Relaxed structures: amorphous SiO2/HfO2 with an oxide layer of 75% Yb and 25% B

Each slab has the added oxide between SiO2 below and HfO2 above. Learned potentials melted, quenched and relaxed it. DFT then relaxed only its middle, for up to 12 steps.

A slab (B2Hf24O108Si24Yb6), relaxed in r2SCAN:
164
Lattice="10.5 0 0 0 10.5 0 0 0 29" pbc="T T F"
O 8.34 2.939 5.171
O 9.342 5.638 5.411
O 2.795 9.296 5.602
O 0.24 7.899 5.735
O 4.373 0.968 5.76
O 0.444 3.66 5.77
Si 9.357 4.074 5.857
O 2.63 5.498 5.876
O 7.881 7.636 6.132
O 5.598 9.187 6.182
O 5.832 3.13 6.3
Si 9.432 7.019 6.279
Si 4.148 9.952 6.307
O 2.979 3.093 6.376
Si 1.805 4.212 6.501
O 5.072 6.774 6.469
Si 1.552 8.604 6.474
Si 4.413 2.364 6.608
Si 7.42 2.819 6.58
Si 6.339 7.835 6.746
Si 3.541 6.37 6.924
O 8.438 3.956 7.256
O 2.469 7.542 7.339
O 0.802 9.751 7.338
O 7.462 1.465 7.513
O 9.897 6.681 7.819
O 3.784 10.035 7.899
O 1.189 4.68 7.958
O 4.423 2.023 8.196
O 3.766 5.393 8.199
O 6.7 7.83 8.324
Si 0.62 0.262 8.577
O 9.77 1.144 8.564
O 1.883 1.278 8.578
Si 3.447 0.871 8.761
Si 0.252 5.694 8.819
Si 8.202 1.289 8.967
O 9.802 4.765 9.712
Si 4.097 5.478 9.748
O 0.843 6.947 9.732
O 8.185 2.642 9.83
O 0.794 9.756 9.844
O 7.694 0.114 9.901
O 4.771 6.932 9.944
Si 6.313 7.399 9.867
O 9.136 8.49 10.348
O 3.638 0.647 10.352
Si 0.269 8.328 10.387
O 5.071 4.38 10.522
O 7.321 6.379 10.635
Si 9.224 3.575 10.671
O 2.817 5.055 10.691
O 6.392 8.722 10.79
Si 7.895 9.377 10.915
O 10.435 2.873 11.433
Si 3.883 4.207 11.662
O 8.207 4.227 11.787
Si 3.343 1.086 11.882
O 0.804 8.293 11.933
O 3.58 2.692 12.028
Si 8.101 5.813 11.966
O 9.661 6.294 12.065
O 7.965 9.529 12.503
O 1.898 0.87 12.616
O 4.289 0.221 12.86
Si 0.349 7.025 12.861
O 4.07 5.094 12.987
O 1.597 6.06 13.209
O 8.98 1.323 13.333
Yb 0.37 2.227 13.342
O 7.411 6.241 13.357
Yb 5.934 9.607 13.614
Si 3.028 5.835 14
O 10.21 7.752 14.153
B 8.041 1.549 14.277
Yb 9.269 9.737 14.253
Yb 2.546 10.318 14.509
O 3.625 7.182 14.593
O 7.308 0.407 14.72
O 0.449 0.486 14.873
Si 7.149 6.546 14.945
O 8.002 2.692 15.004
O 6.844 8.171 14.961
O 2.735 4.651 15.132
O 4.517 9.614 15.23
O 0.803 3.198 15.379
O 5.895 5.646 15.415
B 1.36 4.469 15.526
O 0.689 5.573 15.868
O 8.352 6.335 16.035
O 1.723 8.578 15.957
O 2.682 1.209 16.081
Hf 10.485 7.443 16.201
O 9.101 8.978 16.222
Hf 3.695 8.218 16.43
Hf 0.791 1.419 16.737
O 5.835 3.059 16.833
Hf 7.636 2.241 16.879
Hf 4.859 4.809 16.869
Hf 7.027 9.271 16.917
O 9.283 1.054 17.269
O 6.436 0.63 17.353
Yb 4.353 1.431 17.449
O 3.614 6.383 17.411
O 5.536 8.1 17.541
O 3.52 3.494 17.683
O 3.605 9.886 17.733
O 8.548 3.722 17.948
O 10.074 6.829 18.045
Yb 8.103 5.837 18.189
O 0.966 2.715 18.326
O 0.914 10.478 18.349
O 5.957 5.598 18.376
O 7.948 9.136 18.588
O 2.104 7.864 19.027
Hf 9.501 10.25 19.07
Hf 4.469 6.866 19.169
Hf 9.927 3.445 19.41
Hf 2.644 3.495 19.426
Hf 2.631 9.855 19.383
O 3.41 1.487 19.574
O 1.094 4.795 19.684
Hf 0.603 6.823 19.745
O 9.351 1.578 19.956
O 3.82 5.106 19.963
O 9.183 5.247 19.974
O 4.204 8.648 20.045
O 10.069 8.582 20.055
O 2.55 3.317 21.596
O 7.801 3.317 21.586
O 2.551 6.816 21.597
O 7.802 6.817 21.586
O 2.55 10.319 21.596
O 7.801 10.318 21.586
O 5.076 3.313 21.791
O 10.328 3.314 21.786
O 5.076 6.812 21.789
O 10.329 6.814 21.784
O 5.076 10.313 21.791
O 10.327 10.312 21.787
Hf 3.963 1.563 22.083
Hf 9.215 1.563 22.071
Hf 3.963 5.062 22.082
Hf 9.215 5.064 22.07
Hf 3.964 8.562 22.081
Hf 9.215 8.563 22.07
Hf 1.298 3.312 23.179
Hf 6.552 3.312 23.173
Hf 1.297 6.812 23.178
Hf 6.551 6.812 23.172
Hf 1.298 10.312 23.179
Hf 6.552 10.312 23.173
O 7.845 1.565 23.543
O 7.844 5.065 23.541
O 7.844 8.564 23.54
O 0.151 1.563 23.599
O 2.592 1.566 23.555
O 5.405 1.562 23.604
O 0.151 5.064 23.6
O 2.592 5.063 23.554
O 5.405 5.063 23.604
O 0.15 8.562 23.601
O 2.592 8.565 23.552
O 5.404 8.562 23.604

A slab (B2Hf24O108Si24Yb6), relaxed in r2SCAN:
164
Lattice="10.5 0 0 0 10.5 0 0 0 29" pbc="T T F"
O 6.88 1.986 5.226
O 9.453 3.037 5.216
O 0.9 5.006 5.32
O 8.8 5.603 5.441
O 7.811 8.13 5.461
O 8.746 0.333 5.599
O 3.539 5.602 5.618
O 6.226 5.941 5.72
Si 8.409 1.913 5.802
Si 9.922 4.499 5.836
O 1.839 7.519 5.83
O 4.389 0.881 5.879
O 4.967 3.49 5.925
Si 5.539 1.998 6.149
Si 2.026 5.938 6.083
Si 7.684 6.596 6.063
O 10.185 8.838 6.149
O 2.057 10.131 6.131
Si 4.941 5.082 6.236
Si 8.664 9.329 6.21
Si 1.22 8.806 6.573
Si 3.386 0.126 6.92
O 8.416 2.32 7.373
O 10.035 4.465 7.465
O 3.985 9.291 7.606
O 5.978 1.661 7.695
O 1.813 5.718 7.684
O 7.998 6.759 7.677
O 8.048 9.364 7.73
O 4.933 5.23 7.839
O 3.024 1.074 8.164
O 1.264 8.725 8.194
O 1.68 3.224 8.262
Si 0.859 4.606 8.379
O 5.887 7.891 8.388
Si 7.259 2.281 8.489
Si 7.469 8.053 8.529
Si 4.512 8.521 8.907
Si 2.786 2.372 9.067
O 6.72 3.689 9.119
Si 5.245 4.391 9.185
O 3.554 7.28 9.342
O 4.127 3.219 9.357
O 10.283 10.373 9.544
O 7.891 1.348 9.641
Si 0.895 9.183 9.694
O 0.375 4.886 9.91
O 7.934 8.076 10.053
O 4.707 9.511 10.178
Si 9.136 0.658 10.404
O 5.132 5.471 10.409
O 2.148 1.959 10.509
O 0.282 8.003 10.617
O 2.203 9.6 10.558
Si 3.802 6.383 10.694
O 2.604 5.361 10.967
O 9.99 1.839 11.126
Si 1.077 5.082 11.364
Si 3.602 9.262 11.356
O 8.495 10.184 11.505
Si 0.999 2.092 11.607
Si 7.874 8.674 11.576
O 3.82 7.624 11.786
O 0.95 3.65 12.198
Si 0.048 7.757 12.214
O 6.465 8.553 12.245
O 0.511 6.191 12.373
O 8.945 7.822 12.487
O 3.665 10.027 12.724
O 1.278 1.329 13.022
O 4.396 5.406 13.181
O 0.706 8.798 13.264
Yb 5.54 7.12 13.457
Yb 2.411 10.322 14.323
Hf 0.819 2.789 14.456
O 7.13 6.134 14.552
O 1.849 4.369 14.758
Hf 3.785 5.14 14.973
O 8.866 0.145 15.135
O 9.761 6.765 15.101
O 9.746 3.553 15.24
O 4.38 7.119 15.21
Yb 10.069 8.898 15.157
O 6.448 10.449 15.272
B 7.676 0.52 15.614
O 5.158 3.948 15.615
Si 8.187 6.68 15.609
O 4.081 10.04 15.627
O 1.821 1.666 15.765
O 1.595 8.949 15.769
Yb 7.159 3.706 15.926
B 5.385 10.032 16.039
Yb 0.326 5.263 16.165
O 8.036 8.137 16.317
O 7.538 1.612 16.514
O 2.562 5.906 16.587
O 8.295 5.451 16.714
Yb 3.345 8.164 16.68
O 5.578 9.439 17.282
Hf 2.022 1.832 17.851
O 0.905 0.224 18.01
O 1.219 3.688 17.995
O 0.51 6.421 17.997
O 6.463 3.587 18.099
O 6.199 6.7 18.105
O 8.913 3.466 18.231
Hf 7.197 8.62 18.241
Hf 2.353 5.581 18.522
Hf 7.778 1.786 18.606
O 3.8 2.183 18.588
O 8.454 10.239 18.625
Hf 7.722 5.279 18.709
O 3.344 7.372 18.771
O 8.54 7.27 18.931
O 3.956 4.959 19.505
Hf 10.354 0.055 19.64
Hf 5.091 3.28 19.601
Hf 10.343 3.474 19.702
Hf 5.054 6.832 19.723
Hf 10.256 6.891 19.764
O 1.185 1.78 20.009
O 9.212 1.753 19.981
O 6.251 8.478 20.044
O 6.434 1.819 20.074
O 9.154 5.122 20.089
O 0.593 8.703 20.107
O 1.167 5.232 20.19
O 6.347 5.167 20.212
O 5.151 3.424 21.814
O 10.4 3.42 21.806
O 5.151 6.924 21.813
O 10.399 6.923 21.806
O 5.152 10.427 21.813
O 10.401 10.424 21.81
O 2.431 3.426 22.001
O 7.68 3.427 22.007
O 2.43 6.924 22.006
O 7.68 6.928 22.013
O 2.431 10.423 22.004
O 7.681 10.429 22.008
Hf 1.316 1.674 22.287
Hf 6.565 1.677 22.297
Hf 1.318 5.173 22.288
Hf 6.568 5.177 22.298
Hf 1.318 8.674 22.289
Hf 6.569 8.678 22.296
Hf 3.902 3.424 23.396
Hf 9.156 3.424 23.394
Hf 3.904 6.923 23.398
Hf 9.158 6.924 23.397
Hf 3.904 10.424 23.396
Hf 9.155 10.426 23.396
O 2.759 1.677 23.813
O 5.201 1.674 23.773
O 8.01 1.678 23.821
O 10.453 1.675 23.766
O 2.759 5.174 23.818
O 5.202 5.175 23.772
O 8.012 5.175 23.824
O 10.454 5.172 23.763
O 2.759 8.675 23.819
O 5.202 8.674 23.769
O 8.012 8.68 23.823
O 10.454 8.669 23.765

A slab (B2Hf24O108Si24Yb6), relaxed in r2SCAN:
164
Lattice="10.5 0 0 0 10.5 0 0 0 29" pbc="T T F"
O 8.882 0.385 5.087
O 0.942 1.291 5.18
O 3.593 0.827 5.314
O 0.524 9.231 5.309
O 6.196 0.616 5.399
O 0.556 6.672 5.541
Si 10.387 0.167 5.667
O 2.601 3.229 5.822
Si 7.65 1.052 5.933
Si 2.325 1.642 5.923
O 7.774 2.646 5.88
O 9.667 4.363 6.038
O 2.803 8.039 6.046
O 5.389 7.23 6.229
Si 1.197 8.036 6.162
Si 4.857 0.524 6.297
O 7.023 5.058 6.303
O 4.294 5.002 6.634
Si 0.125 5.529 6.607
Si 8.195 3.984 6.659
Si 5.708 5.776 6.89
Si 4.173 8.086 6.906
Si 2.924 4.26 7.037
O 4.696 9.592 6.999
O 10.269 0.291 7.277
O 1.544 5.079 7.268
O 7.701 0.554 7.484
O 2.305 1.253 7.526
O 4.858 1.587 7.555
O 9.619 6.216 7.701
O 0.794 8.129 7.759
O 8.791 8.791 8.181
Si 8.999 10.402 8.187
O 8.339 3.732 8.255
Si 3.509 1.893 8.433
O 3.242 3.494 8.442
O 3.883 7.493 8.4
Si 9.894 7.629 8.438
O 5.988 5.991 8.478
Si 5.008 6.874 9.408
O 9.19 0.264 9.752
O 3.535 1.332 9.9
Si 8.333 3.922 9.902
O 10.066 7.261 9.995
O 5.982 7.969 10.098
O 6.609 0.096 10.322
O 9.787 4.592 10.294
O 8.075 2.415 10.407
O 4.277 6.053 10.577
Si 8.03 0.856 10.718
O 1.667 5.768 10.665
Si 0.067 5.945 10.793
O 7.242 4.684 10.88
Si 5.813 9.318 10.96
O 4.245 9.665 10.99
Si 3.373 0.509 11.27
Si 3.058 5.234 11.303
O 3.127 3.642 11.38
O 1.84 0.092 11.488
O 7.97 0.65 12.316
O 10.265 6.198 12.349
O 4.036 1.303 12.534
Si 7.036 4.381 12.526
O 6.271 9.023 12.51
O 10.095 9.402 12.457
Si 0.664 0.07 12.595
O 10.491 1.529 12.673
O 5.892 3.197 12.837
O 3.421 5.513 12.897
O 8.452 3.793 13.086
Yb 6.088 1.097 13.196
O 3.213 8.379 13.243
Hf 3.681 3.409 13.342
O 6.552 5.715 13.283
Yb 4.922 7.122 13.29
Yb 8.35 9.27 13.548
Hf 10.287 3.251 13.599
O 1.859 2.896 13.943
Si 10.246 6.577 13.917
O 1.453 10.278 14.101
O 8.793 7.202 14.298
Si 2.159 8.728 14.344
O 0.798 7.753 14.407
O 0.12 5.125 14.582
O 6.995 0.237 14.842
O 4.205 4.183 15.113
O 3.599 1.345 15.302
O 5.444 7.478 15.265
O 10.255 2.56 15.4
O 9.088 9.976 15.516
Hf 1.576 1.552 15.604
B 7.957 0.189 15.84
Yb 7.327 6.463 15.911
O 2.688 8.672 15.865
B 4.358 1.175 16.391
O 8.769 4.957 16.619
Yb 0.159 8.53 16.647
Hf 0.14 4.493 16.679
O 0.965 6.335 16.792
Hf 4.442 8.182 16.91
O 4.761 10.424 16.889
O 1.297 0.137 17.002
O 1.839 3.047 16.968
Hf 4.387 4.384 17.018
O 8.84 7.561 17.004
O 7.682 0.798 17.055
O 4.887 2.229 17.14
O 6.223 4.934 17.218
O 3.668 6.312 17.173
O 6.324 8.222 17.641
O 9.762 2.928 18.156
Hf 5.925 0.814 18.32
O 9.71 9.786 18.405
Yb 7.963 4.406 18.476
Hf 2.057 6.423 18.486
Hf 8.058 8.274 18.623
O 1.005 8.149 18.651
Hf 9.021 1.143 18.828
O 0.729 4.829 18.755
O 3.481 8.308 18.813
O 3.256 4.457 18.889
O 2.907 1.23 19.027
O 7.073 2.423 19.049
Hf 1.468 2.925 19.005
Hf 1.467 10.126 18.966
O 7.342 10.171 19.218
O 7.545 6.411 19.279
O 0.432 1.222 19.611
O 5.007 10.231 19.979
O 4.867 2.917 20.344
O 4.903 6.418 20.313
O 8.256 4.456 20.745
O 8.396 1.22 20.792
O 2.459 6.485 20.789
Hf 3.895 8.13 20.808
O 8.267 8.307 20.776
Hf 3.841 1.243 20.871
O 2.383 2.997 20.888
Hf 3.939 4.691 20.871
O 2.476 9.878 20.87
Hf 6.801 2.937 21.152
Hf 6.8 6.441 21.152
Hf 6.801 9.938 21.155
O 5.911 1.188 21.777
O 10.386 2.928 21.809
O 5.912 4.689 21.77
O 10.385 6.434 21.811
O 5.91 8.188 21.779
O 10.385 9.932 21.82
Hf 9.323 1.186 22.525
Hf 9.325 4.687 22.512
Hf 9.323 8.187 22.521
O 2.963 1.184 22.698
Hf 1.637 2.933 22.745
O 2.965 4.688 22.697
Hf 1.638 6.435 22.747
O 2.967 8.187 22.708
Hf 1.638 9.932 22.75
O 8.109 2.936 22.872
O 8.107 6.43 22.867
O 8.106 9.932 22.878
O 0.597 1.187 23.594
O 0.598 4.681 23.585
O 0.596 8.181 23.592

A slab (B2Hf24O108Si24Yb6), relaxed in r2SCAN:
164
Lattice="10.5 0 0 0 10.5 0 0 0 29" pbc="T T F"
O 8.595 2.858 5.29
O 0.786 3.398 5.466
O 10.207 0.818 5.554
O 5.875 2.416 5.611
O 2.65 5.409 5.628
O 3.262 2.797 5.764
O 3.583 8.041 5.838
O 1.741 9.798 5.83
Si 10.053 2.413 5.892
O 4.184 0.282 6.05
Si 7.246 3.088 6.191
Si 2.167 3.931 6.169
O 9.866 8.601 6.248
Si 4.482 1.883 6.295
O 5.073 6.066 6.402
Si 3.532 6.531 6.442
O 7.477 7.368 6.439
Si 3.209 9.513 6.425
Si 0.245 10.005 6.364
O 7.181 4.684 6.473
Si 6.567 6.095 6.976
Si 8.673 8.107 7.272
O 10.048 2.59 7.502
O 7.49 2.323 7.6
O 2.063 4.099 7.803
O 4.572 2.184 7.884
O 2.935 6.519 7.962
O 3.147 9.309 8.028
O 0.291 10.341 7.954
O 8.343 9.506 8.067
Si 8.811 2.454 8.522
O 8.938 7.068 8.541
O 6.499 6.269 8.597
Si 2.335 5.307 8.874
Si 9.527 10.202 8.964
O 8.971 1.129 9.367
Si 4.842 1.667 9.417
O 8.987 3.654 9.598
Si 7.708 6.726 9.579
Si 3.033 9.589 9.606
O 1.049 5.877 9.675
O 3.556 0.641 9.886
O 6.113 0.797 9.927
O 3.52 5.069 9.935
O 4.914 3.014 10.246
O 9.669 9.412 10.338
O 7.131 7.961 10.41
O 3.575 8.317 10.394
O 1.595 9.847 10.407
O 8.146 5.691 10.732
O 2.359 2.999 10.789
Si 3.741 3.855 11.003
Si 9.071 4.413 11.025
Si 0.973 6.194 11.274
Hf 1.744 1.304 11.449
Si 0.348 9.198 11.407
O 10.405 1.944 11.466
Si 6.384 0.594 11.569
O 0.306 7.619 11.623
O 10.441 5.014 11.771
Si 6.4 8.035 11.849
O 7.961 0.849 11.861
O 2.449 6.354 11.916
Si 3.558 7.567 11.872
O 5.977 9.579 11.945
O 5.09 7.068 11.974
O 8.528 3.485 12.27
Si 9.071 1.866 12.396
O 5.493 1.535 12.469
O 4.081 4.034 12.537
O 0.518 10.168 12.649
O 7.4 7.59 13.035
O 3.17 8.65 13
O 2.46 1.438 13.219
Yb 4.33 2.401 13.846
O 9.444 1.765 13.94
Yb 9.556 4.116 14.428
O 0.925 3.284 14.541
Yb 0.869 0.943 14.607
Si 7.014 7.813 14.613
O 5.543 8.428 14.721
Hf 3.587 8.854 14.918
O 4.241 0.358 15.172
O 8.255 8.582 15.323
O 7.176 6.378 15.45
B 1.911 3.4 15.473
O 2.908 7.152 15.523
O 10.469 5.9 15.567
O 5.594 2.206 15.678
O 2.668 4.476 15.71
O 1.757 9.775 15.694
O 8.284 3.479 15.84
B 4.937 1.064 16.086
O 2.134 2.181 16.134
Hf 9.02 6.99 16.372
Hf 1.926 6.037 16.752
Hf 7.111 2.751 17.121
O 5.047 0.706 17.417
O 10.182 8.207 17.417
O 7.723 0.864 17.509
O 10.493 0.9 17.52
Yb 6.311 6.224 17.503
O 5.147 7.997 17.465
O 5.737 4.181 17.648
Hf 1.191 9.582 17.621
O 0.71 4.229 17.738
O 8.516 5.452 17.737
O 7.756 7.742 18.018
O 2.156 7.922 17.993
Yb 6.579 9.567 17.971
Hf 1.414 2.328 18.073
O 3.252 5.628 18.243
O 2.422 0.416 18.524
O 8.289 2.919 18.842
O 3.065 2.825 19.021
Hf 9.663 4.474 19.023
Hf 9.095 0.999 19.059
Yb 3.918 7.699 19.104
Hf 4.187 1.016 19.242
Hf 4.438 4.319 19.176
Hf 9.292 8.136 19.29
O 8.089 9.786 19.505
O 5.423 6.112 19.644
O 0.139 9.653 19.59
O 5.132 9.72 19.634
O 5.455 2.548 19.712
O 0.142 2.551 19.665
O 10.322 6.285 19.686
O 4.135 0.92 21.309
O 9.386 0.926 21.303
O 4.131 4.423 21.307
O 9.38 4.425 21.304
O 4.134 7.924 21.31
O 9.383 7.917 21.307
O 1.411 0.919 21.505
O 6.663 0.92 21.496
O 1.409 4.42 21.51
O 6.659 4.42 21.497
O 1.411 7.914 21.508
O 6.66 7.921 21.498
Hf 0.296 2.669 21.791
Hf 5.545 2.669 21.788
Hf 0.295 6.167 21.797
Hf 5.544 6.17 21.787
Hf 0.298 9.667 21.79
Hf 5.544 9.67 21.791
Hf 2.882 0.917 22.895
Hf 8.132 0.92 22.887
Hf 2.883 4.418 22.896
Hf 8.129 4.419 22.888
Hf 2.882 7.916 22.897
Hf 8.13 7.919 22.889
O 1.734 2.668 23.321
O 4.175 2.669 23.261
O 6.982 2.67 23.314
O 9.423 2.672 23.259
O 1.736 6.167 23.328
O 4.178 6.17 23.264
O 6.983 6.17 23.312
O 9.424 6.169 23.268
O 1.734 9.666 23.32
O 4.176 9.672 23.267
O 6.983 9.67 23.315
O 9.424 9.673 23.257

A slab (B2Hf24O108Si24Yb6), relaxed in r2SCAN:
164
Lattice="10.5 0 0 0 10.5 0 0 0 29" pbc="T T F"
O 2.804 2.815 5.333
O 8.186 3.61 5.314
O 4.209 0.537 5.544
O 5.684 2.677 5.48
O 9.304 6.249 5.571
O 7.726 0.898 5.698
O 0.268 4.088 5.654
O 0.856 7.983 5.756
Si 4.201 2.12 5.906
Si 7.235 2.443 5.989
Si 9.264 4.665 5.987
O 8.827 8.846 5.997
O 6.186 9.282 5.977
O 3.549 8.567 6.064
Si 1.425 3.113 6.225
Si 9.853 7.605 6.307
Si 4.667 9.713 6.365
Si 7.643 9.903 6.39
O 0.707 1.694 6.618
Si 2.077 8.446 6.739
O 1.689 9.894 7.344
O 4.124 2.274 7.512
O 8.797 4.752 7.542
O 7.365 2.613 7.611
O 1.978 3.761 7.61
Si 0.971 0.713 7.901
O 10.065 7.369 7.933
O 2.145 7.383 7.972
O 4.688 10.034 7.953
O 7.71 10.076 8
Si 2.926 2.761 8.479
Si 7.881 3.848 8.529
O 10.11 0.345 8.664
O 1.993 1.491 8.909
Si 0.854 7.152 8.936
Si 8.492 0.369 9.283
O 6.721 4.605 9.39
O 0.773 5.599 9.393
Si 5.583 9.988 9.421
O 8.79 3.221 9.675
O 3.491 3.546 9.723
O 6.26 8.488 9.651
O 6.866 0.522 9.855
O 0.698 8.148 10.176
O 9.162 0.992 10.697
O 4.573 10.126 10.717
Si 0.68 5.091 10.915
O 8.652 8.415 10.916
Si 9.437 2.565 11.004
Si 6.42 5.036 10.952
Si 7.058 8.061 11
O 0.292 3.53 11.059
Si 3.54 4.215 11.16
O 4.828 5.156 11.195
O 7.057 6.479 11.203
Si 10.155 7.931 11.419
O 2.245 5.211 11.462
O 10.329 6.259 11.709
O 6.973 4.099 12.127
O 3.633 8.015 12.105
Si 4.587 9.283 12.152
O 3.519 3.05 12.261
O 6.281 8.797 12.272
O 8.834 2.748 12.476
O 0.128 8.79 12.638
B 7.892 3.582 13.022
Yb 2.409 6.772 13.289
O 1.296 2.28 13.567
Si 2.656 3.13 13.631
O 4.55 10.081 13.577
O 2.584 4.695 14.109
O 7.918 3.814 14.346
O 0.66 7.053 14.462
Yb 6.485 9.532 14.606
O 1.548 0.114 14.713
Yb 10.409 9.233 14.655
O 3.427 2.508 14.957
O 3.276 7.618 14.99
Si 0.906 1.666 15.143
O 8.362 8.597 15.075
O 9.783 1.307 15.291
Yb 3.541 0.388 15.546
O 5.768 0.697 15.734
O 0.73 3.339 15.709
O 5.787 7.787 15.677
B 1.03 6.99 15.767
Hf 9.043 3.171 15.919
Si 4.331 7.03 16.039
O 4.303 5.41 16.113
Yb 7.947 6.818 16.215
Hf 2.806 4.104 16.251
O 1.469 5.875 16.433
O 0.716 8.178 16.442
O 9.239 5.081 16.464
O 1.69 1.378 16.718
O 7.511 2.737 17.176
Hf 5.968 1.49 17.587
O 4.305 2.827 17.564
O 4.034 7.523 17.575
O 6.928 10.11 17.842
O 4.308 10.356 17.758
O 6.73 6.949 17.93
O 9.963 3.081 18.031
Hf 0.176 5.169 18.011
O 9.277 6.982 17.956
O 9.645 10.237 17.996
O 2.109 4.273 18.244
Hf 5.681 8.624 18.315
Hf 0.5 1.254 18.366
Hf 0.219 8.447 18.4
O 1.571 9.833 18.826
O 1.196 6.79 18.954
O 7.143 1.557 19.42
Hf 3.475 3.217 19.39
Hf 8.321 3.212 19.413
Yb 3.213 6.663 19.395
O 2.054 1.713 19.513
O 7.231 4.827 19.497
Hf 8.008 6.654 19.549
Hf 8.214 10.268 19.496
Hf 3.29 10.484 19.515
O 9.722 5.029 19.841
O 4.553 1.534 19.946
O 7.011 8.54 19.852
O 4.278 8.621 19.897
O 9.655 1.435 19.987
O 4.274 4.955 19.967
O 9.555 8.552 20.028
O 3.208 3.263 21.598
O 8.458 3.271 21.601
O 3.213 6.769 21.597
O 8.461 6.768 21.602
O 3.211 10.274 21.601
O 8.462 10.268 21.602
O 0.486 3.269 21.797
O 5.736 3.266 21.795
O 0.489 6.767 21.791
O 5.739 6.769 21.798
O 0.488 10.268 21.799
O 5.741 10.268 21.792
Hf 4.622 1.517 22.085
Hf 9.874 1.517 22.085
Hf 4.625 5.017 22.081
Hf 9.872 5.018 22.086
Hf 4.626 8.519 22.083
Hf 9.875 8.517 22.086
Hf 1.96 3.266 23.184
Hf 7.207 3.267 23.185
Hf 1.961 6.766 23.18
Hf 7.211 6.767 23.188
Hf 1.96 10.267 23.187
Hf 7.21 10.267 23.185
O 0.812 1.518 23.613
O 3.253 1.519 23.561
O 6.06 1.517 23.611
O 8.502 1.52 23.556
O 0.814 5.02 23.61
O 3.255 5.017 23.551
O 6.062 5.017 23.61
O 8.504 5.019 23.561
O 0.814 8.515 23.611
O 3.255 8.519 23.553
O 6.063 8.521 23.613
O 8.505 8.517 23.558

A slab (B2Hf24O108Si24Yb6), relaxed in r2SCAN:
164
Lattice="10.5 0 0 0 10.5 0 0 0 29" pbc="T T F"
O 7.322 1.73 5.279
O 6.641 9.567 5.359
O 9.236 10.458 5.388
O 7.495 7.1 5.545
O 0.609 8.67 5.504
O 7.77 4.581 5.597
O 1.306 0.767 5.748
Si 7.697 0.242 5.831
O 10.034 6.24 5.811
O 4.83 7.526 5.947
O 2.22 6.694 6.005
Si 0.179 10.134 6.042
Si 6.352 8.117 6.091
O 3.028 2.708 6.218
Si 7.357 3.101 6.186
Si 8.454 5.959 6.187
O 4.219 4.967 6.307
Si 0.727 7.261 6.305
Si 3.73 6.478 6.571
O 5.844 3.1 6.803
Si 1.938 1.7 6.92
Si 4.263 3.494 6.974
O 8.655 2.882 7.114
O 7.672 0.173 7.466
O 0.671 2.4 7.721
O 6.643 8.289 7.674
O 0.143 10.117 7.673
O 8.443 6.073 7.82
O 0.541 7.594 7.905
O 2.887 0.908 8.006
O 3.634 6.554 8.169
Si 9.725 2.888 8.302
Si 7.491 9.409 8.475
O 3.903 3.24 8.566
Si 0.024 8.908 8.753
O 10.012 4.357 8.936
O 8.906 8.844 9
Si 9.132 5.678 9.244
Si 3.408 1.829 9.281
O 9.151 1.972 9.515
Si 3.741 6.945 9.742
O 4.224 8.508 9.7
O 6.571 9.866 9.696
O 4.397 0.767 9.997
O 10.127 6.63 10.105
O 7.912 5.399 10.246
O 0.783 8.944 10.164
Si 5.063 9.803 10.228
O 2.295 2.347 10.35
O 2.279 6.818 10.437
O 4.585 5.944 10.736
Si 0.834 7.427 10.815
Si 9.089 2.188 11.124
O 0.017 2.808 11.567
O 7.984 3.238 11.641
Si 1.59 2.966 11.666
O 8.83 0.761 11.811
Si 7.929 4.872 11.793
O 5.21 9.535 11.799
O 4.685 3.4 11.986
Si 4.972 4.986 12.029
O 2.067 4.34 12.343
O 6.5 5.311 12.397
O 0.767 7.391 12.416
O 9.014 5.482 12.765
O 0.556 10.332 12.838
O 2.068 1.988 12.941
O 8.822 8.861 12.981
Si 9.417 10.312 12.981
Si 4.402 9.205 13.114
O 3.242 10.318 13.249
Yb 2.236 6.217 13.423
O 3.746 7.783 13.393
Si 1.816 0.494 13.543
O 4.235 5.312 13.516
Yb 3.642 3.226 13.793
Yb 9.599 7.139 13.859
O 5.581 9.269 14.26
O 9.132 0.583 14.428
O 0.635 5.748 14.804
O 1.64 0.652 15.133
B 8.07 0.552 15.245
O 7.159 1.609 15.333
O 4.52 1.828 15.311
Yb 4.813 7.199 15.318
O 7.949 7.184 15.446
O 6.246 5.491 15.584
O 0.065 8.524 15.57
Hf 5.55 0.143 15.673
B 7.549 5.919 15.695
O 2.97 6.441 15.742
O 2.518 3.646 15.913
O 7.598 9.986 15.992
O 8.452 4.934 16.136
O 3.811 9.334 16.056
Yb 6.802 3.492 16.249
Hf 1.314 9.719 16.443
Hf 1.518 5.365 16.463
Yb 8.815 8.435 17.012
Hf 3.378 2.289 17.084
O 5.1 3.36 17.47
O 10.208 10.303 17.478
O 10.351 6.763 17.602
O 5.155 7.717 17.594
O 5.342 0.319 17.683
O 2.629 0.493 17.701
O 0.226 4.012 17.653
Hf 3.863 9.311 18.039
Hf 9.085 5.131 18.116
O 2.038 8.466 18.119
O 7.795 6.654 18.249
O 7.505 3.853 18.381
O 2.063 5.672 18.726
O 2.882 3.025 18.843
O 7.511 9.09 18.904
O 8.128 1.186 19.068
Hf 6.275 7.434 19.214
Hf 9.871 0.378 19.303
Hf 5.772 3.784 19.297
Hf 0.918 7.225 19.258
Hf 6.473 0.265 19.388
Hf 1.255 3.843 19.393
O 0.107 2.131 19.85
O 5.31 5.644 19.817
O 5.027 9.121 19.821
O 5.335 1.96 19.905
O 10.21 5.481 19.877
O 10.315 8.956 19.874
O 1.158 0.303 21.495
O 6.407 0.303 21.485
O 1.157 3.801 21.492
O 6.405 3.806 21.485
O 1.159 7.307 21.491
O 6.407 7.303 21.483
O 3.88 0.307 21.678
O 9.133 0.304 21.685
O 3.876 3.804 21.677
O 9.131 3.805 21.685
O 3.881 7.305 21.685
O 9.129 7.307 21.68
Hf 4.996 2.056 21.964
Hf 10.248 2.055 21.977
Hf 4.993 5.554 21.967
Hf 10.244 5.557 21.97
Hf 4.996 9.056 21.965
Hf 10.248 9.055 21.976
Hf 2.414 0.304 23.076
Hf 7.66 0.303 23.071
Hf 2.41 3.803 23.075
Hf 7.657 3.804 23.071
Hf 2.41 7.304 23.076
Hf 7.657 7.304 23.07
O 6.364 2.057 23.438
O 1.112 5.559 23.443
O 6.36 5.555 23.442
O 6.364 9.056 23.439
O 1.115 2.056 23.453
O 3.559 2.055 23.494
O 8.805 2.054 23.498
O 3.554 5.551 23.495
O 8.802 5.557 23.494
O 1.118 9.053 23.451
O 3.56 9.058 23.494
O 8.806 9.052 23.498
